Relaxed structures: Fm-3m Co2MnSi(110) on Pnma CaSnO3(001)

2 cells of Co2MnSi(110) on 1 of CaSnO3(001), with [001] along [100]; the film is strained by +2.0% and +0.1% in the plane and −1.1% along its normal. The learned potential PET-MAD placed the film on the substrate, for up to three pairs of terminations. DFT then relaxed up to 6 Å on each side of the interface, with the rest of the substrate held and the rest of the film rigid, and the same atoms of each slab alone.

The interface (14 Ca, 24 Co, 12 Mn, 42 O, 12 Si and 14 Sn atoms), relaxed in r2SCAN+rVV10:
118
Lattice="5.6828 0 0 0 7.8854 0 0 0 43.2" pbc="T T F"
O 1.856 0.077 6.703
O 1.857 3.865 6.704
O 5.346 5.914 6.918
Ca 2.968 5.916 7.184
Ca 2.935 1.973 7.453
Sn 0.146 4.022 7.648
Sn 0.145 7.806 7.646
O 5.314 1.972 7.714
O 3.999 4.301 8.631
O 4.001 7.527 8.631
O 1.009 4.285 9.443
O 1.01 7.541 9.442
O 2.567 1.97 9.725
Sn 2.828 3.944 10.317
Ca 5.336 5.914 10.33
Sn 2.829 7.883 10.317
Ca 0.265 1.972 10.412
O 3.052 5.915 10.891
O 4.504 0.44 11.443
O 4.503 3.503 11.444
O 1.7 0.425 12.011
O 1.7 3.517 12.011
O 0.218 5.914 12.528
Ca 3.147 1.971 13.021
Sn 0 0 13.098
Sn 0 3.943 13.098
Ca 2.535 5.914 13.175
O 5.465 1.971 13.668
O 3.982 4.368 14.185
O 3.982 7.46 14.185
O 1.141 4.368 14.766
O 1.141 7.46 14.766
O 2.624 1.971 15.283
Ca 5.377 5.914 15.776
Sn 2.841 0 15.853
Ca 0.306 1.971 15.93
Sn 2.841 3.943 15.853
O 3.059 5.914 16.423
O 4.542 0.425 16.94
O 4.542 3.517 16.94
O 1.7 0.425 17.521
O 1.7 3.517 17.521
O 0.218 5.914 18.038
Ca 3.147 1.971 18.531
Sn 0 0 18.608
Sn 0 3.943 18.608
Ca 2.535 5.914 18.685
O 5.465 1.971 19.178
O 3.982 4.368 19.695
O 3.982 7.46 19.695
O 1.128 4.362 20.265
O 1.129 7.465 20.264
O 2.607 1.971 20.783
Ca 5.349 5.914 21.219
Sn 2.823 0.018 21.343
Sn 2.824 3.924 21.343
Ca 0.241 1.971 21.508
O 3.032 5.914 21.813
O 4.455 0.412 22.559
O 4.456 3.529 22.559
O 1.641 0.409 23.003
O 1.644 3.533 23.003
O 0.127 5.913 23.41
Ca 2.47 5.914 23.932
Ca 3.027 1.97 23.999
Sn 5.657 4.005 24.228
Sn 5.653 7.82 24.228
O 5.166 1.97 24.717
O 3.617 4.495 25.367
O 3.604 7.352 25.357
Co 5.152 1.967 26.719
Mn 0.941 3.98 26.767
Co 2.423 5.909 26.821
Co 5.099 5.908 26.775
Mn 0.939 7.838 26.769
Si 3.655 0.109 26.929
Si 3.652 3.822 26.928
Co 2.293 1.967 26.971
Co 5.157 3.934 28.733
Si 0.888 5.908 28.702
Co 5.159 7.884 28.735
Si 0.855 1.966 28.772
Mn 3.757 1.965 28.797
Co 2.288 3.942 28.794
Mn 3.749 5.909 28.762
Co 2.287 7.874 28.794
Co 2.303 1.964 30.719
Co 5.158 1.964 30.728
Mn 0.879 3.941 30.727
Si 3.728 3.94 30.728
Co 2.297 5.907 30.713
Co 5.158 5.907 30.712
Mn 0.879 7.873 30.728
Si 3.727 7.873 30.728
Si 0.883 1.967 32.679
Mn 3.724 1.967 32.679
Co 2.303 3.939 32.679
Co 5.145 3.939 32.679
Si 0.883 5.91 32.679
Mn 3.724 5.91 32.679
Co 2.303 7.881 32.679
Co 5.145 7.881 32.679
Co 2.303 1.967 34.627
Co 5.145 1.967 34.627
Mn 0.883 3.939 34.627
Si 3.724 3.939 34.627
Co 2.303 5.91 34.627
Co 5.145 5.91 34.627
Mn 0.883 7.881 34.627
Si 3.724 7.881 34.627
Si 0.883 1.967 36.576
Mn 3.724 1.967 36.576
Co 2.303 3.939 36.576
Co 5.145 3.939 36.576
Si 0.883 5.91 36.576
Mn 3.724 5.91 36.576
Co 2.303 7.881 36.576
Co 5.145 7.881 36.576

The strained slab of Fm-3m Co2MnSi(110) alone (24 Co, 12 Mn and 12 Si atoms), relaxed in r2SCAN+rVV10:
48
Lattice="5.6828 0 0 0 7.8854 0 0 0 23.04" pbc="T T F"
Co 2.221 1.961 6.648
Co 4.892 1.961 6.648
Mn 0.715 3.933 6.561
Co 2.221 5.904 6.648
Co 4.892 5.904 6.648
Mn 0.715 7.875 6.561
Si 3.556 3.933 6.721
Si 3.556 7.875 6.721
Si 0.715 1.961 8.534
Si 0.715 5.904 8.534
Mn 3.557 1.961 8.606
Co 2.12 3.932 8.6
Co 4.993 3.932 8.6
Mn 3.557 5.904 8.606
Co 2.12 7.875 8.6
Co 4.993 7.875 8.6
Co 2.126 1.961 10.54
Co 4.987 1.961 10.54
Mn 0.715 3.933 10.548
Si 3.556 3.933 10.537
Co 2.126 5.904 10.54
Co 4.987 5.904 10.54
Mn 0.715 7.875 10.548
Si 3.556 7.875 10.537
Si 0.715 1.961 12.494
Mn 3.556 1.961 12.494
Co 2.136 3.933 12.494
Co 4.977 3.933 12.494
Si 0.715 5.904 12.494
Mn 3.556 5.904 12.494
Co 2.136 7.875 12.494
Co 4.977 7.875 12.494
Co 2.136 1.961 14.443
Co 4.977 1.961 14.443
Mn 0.715 3.933 14.443
Si 3.556 3.933 14.443
Co 2.136 5.904 14.443
Co 4.977 5.904 14.443
Mn 0.715 7.875 14.443
Si 3.556 7.875 14.443
Si 0.715 1.961 16.391
Mn 3.556 1.961 16.391
Co 2.136 3.933 16.391
Co 4.977 3.933 16.391
Si 0.715 5.904 16.391
Mn 3.556 5.904 16.391
Co 2.136 7.875 16.391
Co 4.977 7.875 16.391
